Relaxed structures from a DFT study of interstitial F in amorphous In-Zn oxide (In:Zn = 1:1)

They can include metastable forms and reference structures, such as a clean host or a free molecule. Learned potentials proposed many of the starting structures, and made any amorphous part.

A periodic cell (FIn36O90Zn36, charge -1), relaxed in r2SCAN:
163
Lattice="12.7732 0 0 0 12.7732 0 0 0 12.7732" pbc="T T T"
O 10.926 9.554 0.051
O 8.933 5.208 0.256
O 5.174 8.804 0.252
O 1.936 0.31 0.356
O 7.152 0.876 0.448
Zn 9.825 6.907 0.416
Zn 1.831 9.384 0.419
Zn 3.429 11.832 0.375
Zn 6.531 11.807 0.443
O 4.226 3.028 0.47
O 0.883 7.755 0.58
In 0.107 11.977 0.674
Zn 0.042 2.433 1.072
O 11.829 4.062 1.108
O 6.139 5.644 1.149
O 3.183 5.83 1.131
O 8.259 8.001 1.072
In 9.214 9.914 1.106
Zn 9.05 1 1.228
Zn 5.644 1.821 1.194
Zn 7.522 4.125 1.417
Zn 12.036 8.642 1.421
O 3.095 10.295 1.54
O 4.402 0.378 1.749
O 9.266 11.959 1.7
O 12.214 0.759 1.837
O 9.123 2.868 1.836
O 0.363 10.271 1.802
O 1.702 3.236 1.879
Zn 4.714 4.568 1.917
O 11.02 7.067 1.945
Zn 1.951 6.973 2.086
In 2.6 1.347 2.154
In 4.928 9.542 2.247
Zn 6.989 6.979 2.321
O 6.45 11.121 2.411
Zn 11.955 5.38 2.467
O 6.121 3.112 2.597
O 5.401 7.797 3.169
O 0.854 5.857 3.289
O 9.415 9.511 3.315
Zn 5.044 12.257 3.332
In 1.912 10.46 3.373
In 8.4 11.403 3.468
O 8.133 6.11 3.579
O 2.191 8.294 3.563
O 1.762 12.724 3.571
In 10.028 3.127 3.703
O 4.049 4.827 3.762
In 9.943 7.127 3.795
In 12.409 0.179 3.929
In 2.019 4.203 3.851
O 4.01 10.676 3.893
O 3.015 2.272 4.076
O 10.827 4.993 4.112
In 5.025 2.829 4.336
O 10.52 12.089 4.32
O 11.698 2.078 4.426
O 11.71 8.168 4.388
In 4.144 6.91 4.565
In 11.008 10.067 4.739
O 0.214 10.893 4.702
O 4.989 0.645 4.857
O 8.74 2.085 4.935
In 0.77 7.38 4.968
O 8.014 11.876 5.377
Zn 7.745 5.899 5.477
Zn 9.582 0.463 5.621
In 2.661 0.766 5.553
O 1.238 3.749 5.693
O 2.489 6.338 5.679
O 5.821 6.333 5.78
Zn 4.226 10.479 5.753
O 9.524 6.724 5.901
Zn 6.304 12.59 5.979
Zn 7.561 2.873 6.183
Zn 10.879 5.325 6.163
O 4.169 8.563 6.172
In 12.44 2.619 6.338
O 5.508 3.17 6.266
O 0.602 0.76 6.422
O 2.713 11.56 6.447
Zn 0.844 10.871 6.546
O 12.573 6.243 6.626
O 9.983 9.878 6.607
O 5.915 10.739 6.586
O 0.921 8.855 6.746
Zn 7.978 10.349 6.741
Zn 5.866 7.985 6.874
O 7.673 4.621 6.977
O 7.044 1.185 7.19
O 10.872 3.65 7.173
In 1.597 5.147 7.214
Zn 9.5 8.034 7.281
O 10.201 0.164 7.426
O 3.37 1.476 7.437
In 5.386 4.973 7.369
O 7.577 8.435 7.576
In 2.798 8.57 7.683
Zn 10.72 11.088 7.985
In 5.33 1.798 8.218
O 3.397 4.587 8.219
In 12.598 7.691 8.201
O 12.682 11.2 8.222
Zn 3.053 12.225 8.291
Zn 0.146 0.443 8.365
In 8.473 0.51 8.512
O 0.864 3.417 8.469
Zn 5.795 10.825 8.514
O 7.78 11.295 8.463
O 5.231 6.842 8.557
O 1.897 6.928 8.587
Zn 2.656 2.728 8.734
O 10.611 7.723 8.819
O 4.874 12.474 8.825
Zn 10.526 2.908 8.922
Zn 7.833 4.151 8.873
O 5.868 3.734 9.061
O 2.984 10.088 9.078
O 8.693 2.472 9.372
F 12.383 5.861 9.446
In 7.077 7.596 9.521
O 11.754 1.484 9.554
O 1.686 12.761 9.607
In 3.503 6.127 9.748
O 8.357 5.767 9.799
O 10.335 10.82 9.912
Zn 10.287 5.998 10.049
O 6.008 9.574 9.968
In 1.016 10.744 10.074
O 0.112 8.747 10.182
O 6.127 1.472 10.371
O 3.474 2.007 10.426
In 0.101 3.747 10.371
In 8.148 10.645 10.405
O 10.825 4.088 10.629
O 8.686 12.736 10.578
Zn 4.715 0.224 10.688
O 8.588 8.604 10.7
In 10.728 8.92 10.749
In 10.789 0.104 10.825
In 4.172 9.641 11.045
In 5.143 3.238 11.139
Zn 1.863 1.065 11.243
O 3.325 7.687 11.178
O 1.366 5.228 11.268
In 7.928 1.758 11.378
O 4.099 4.994 11.375
O 6.404 6.921 11.406
In 0.479 7.047 11.422
O 12.471 11.908 11.474
Zn 7.565 5.413 11.649
O 11.083 6.958 11.62
O 2.297 10.497 11.732
O 0.91 2.63 11.972
O 4.924 11.604 11.952
O 7.062 3.556 12.091
O 9.969 1.602 12.264
Zn 7.084 8.552 12.351
O 7.711 10.485 12.464
In 4.667 6.727 12.634
In 10.243 3.658 12.684
In 2.443 4.134 12.74

A periodic cell (FIn36O90Zn36, charge -1), relaxed in HSE06:
163
Lattice="12.7732 0 0 0 12.7732 0 0 0 12.7732" pbc="T T T"
O 10.898 9.528 0.05
O 8.949 5.199 0.246
O 5.162 8.792 0.272
O 1.944 0.319 0.354
O 7.125 0.882 0.426
O 4.25 3.06 0.422
Zn 9.813 6.913 0.435
Zn 1.825 9.403 0.428
Zn 3.432 11.836 0.388
Zn 6.535 11.8 0.447
O 0.883 7.771 0.579
In 0.135 11.992 0.654
Zn 0.072 2.446 1.058
O 11.796 4.025 1.139
O 6.149 5.648 1.149
O 3.202 5.842 1.12
O 8.249 8.02 1.07
In 9.205 9.922 1.097
Zn 9.009 1.003 1.214
Zn 5.615 1.823 1.185
Zn 7.513 4.111 1.391
Zn 12.03 8.647 1.411
O 3.091 10.303 1.552
O 9.204 11.958 1.702
O 4.371 0.399 1.767
O 12.246 0.755 1.819
O 9.107 2.863 1.848
O 0.356 10.296 1.786
O 1.734 3.227 1.885
Zn 4.722 4.579 1.919
O 11.017 7.066 1.96
Zn 1.941 6.963 2.081
In 2.566 1.326 2.188
Zn 6.981 6.99 2.327
In 4.902 9.526 2.257
O 6.418 11.1 2.412
Zn 11.946 5.372 2.47
O 6.092 3.102 2.598
O 5.367 7.789 3.182
O 0.854 5.839 3.281
O 9.415 9.525 3.301
Zn 5.005 12.237 3.33
In 1.889 10.456 3.37
O 2.125 8.313 3.547
In 8.37 11.374 3.46
O 8.134 6.167 3.603
O 1.74 12.714 3.586
In 10.037 3.107 3.692
O 4.04 4.81 3.764
In 9.958 7.109 3.813
In 12.389 0.159 3.889
In 2.02 4.204 3.862
O 3.981 10.656 3.9
O 2.991 2.259 4.104
O 10.814 4.969 4.113
In 5.002 2.804 4.327
O 10.517 12.078 4.3
O 11.707 2.056 4.404
O 11.695 8.167 4.408
In 4.161 6.878 4.588
In 10.992 10.066 4.733
O 0.194 10.893 4.699
O 4.98 0.631 4.851
O 8.763 2.088 4.937
In 0.763 7.382 4.96
O 8.001 11.862 5.355
Zn 7.759 5.912 5.495
Zn 9.571 0.44 5.604
In 2.657 0.762 5.579
O 2.475 6.33 5.637
O 1.221 3.771 5.695
O 5.822 6.326 5.791
Zn 4.222 10.463 5.755
O 9.547 6.713 5.917
Zn 6.302 12.586 5.98
Zn 7.56 2.857 6.174
O 5.526 3.163 6.231
Zn 10.903 5.316 6.171
O 4.157 8.55 6.206
In 12.442 2.611 6.299
O 0.625 0.788 6.459
Zn 0.836 10.878 6.542
O 2.709 11.564 6.456
O 12.593 6.254 6.634
O 9.984 9.884 6.6
O 5.908 10.738 6.59
Zn 7.974 10.351 6.749
O 0.909 8.856 6.751
Zn 5.858 7.966 6.902
O 7.674 4.606 6.971
O 7.042 1.175 7.199
O 10.916 3.636 7.177
In 1.609 5.159 7.208
Zn 9.51 8.042 7.281
O 10.177 0.153 7.415
O 3.394 1.487 7.439
In 5.412 4.945 7.353
O 7.582 8.433 7.582
In 2.77 8.609 7.686
Zn 10.723 11.094 7.987
In 5.34 1.783 8.227
O 3.422 4.619 8.182
In 12.613 7.689 8.208
O 12.688 11.199 8.231
Zn 3.054 12.224 8.304
Zn 0.162 0.441 8.386
In 8.477 0.512 8.511
O 0.899 3.464 8.516
Zn 5.803 10.83 8.519
O 7.781 11.301 8.472
O 5.297 6.807 8.56
O 1.928 6.939 8.572
Zn 2.682 2.758 8.722
O 10.634 7.728 8.815
O 4.876 12.473 8.83
Zn 10.555 2.89 8.931
Zn 7.839 4.146 8.868
O 5.868 3.715 9.042
O 2.971 10.099 9.083
O 8.709 2.469 9.364
F 12.407 5.884 9.466
In 7.097 7.599 9.529
O 11.745 1.45 9.56
O 1.692 12.752 9.629
In 3.561 6.16 9.706
O 8.366 5.764 9.795
O 10.33 10.816 9.915
O 6.001 9.572 9.973
Zn 10.291 5.998 10.058
In 1.014 10.747 10.084
O 0.114 8.745 10.192
O 6.133 1.481 10.365
O 3.496 2.012 10.412
In 0.13 3.792 10.396
In 8.16 10.648 10.399
O 10.857 4.084 10.637
O 8.694 12.739 10.57
Zn 4.736 0.227 10.689
O 8.593 8.616 10.682
In 10.724 8.921 10.742
In 10.783 0.1 10.826
In 4.176 9.648 11.048
In 5.146 3.253 11.123
O 3.387 7.693 11.142
Zn 1.891 1.093 11.239
O 4.086 5.004 11.332
In 7.924 1.758 11.363
O 1.321 5.252 11.36
O 6.419 6.927 11.408
In 0.442 7.059 11.445
O 12.441 11.883 11.482
Zn 7.58 5.416 11.644
O 11.068 6.971 11.622
O 2.298 10.487 11.726
O 0.936 2.649 11.967
O 4.916 11.606 11.959
O 7.066 3.556 12.065
O 9.947 1.609 12.258
Zn 7.069 8.566 12.353
O 7.716 10.49 12.448
In 4.676 6.722 12.612
In 10.243 3.65 12.681
In 2.466 4.148 12.744
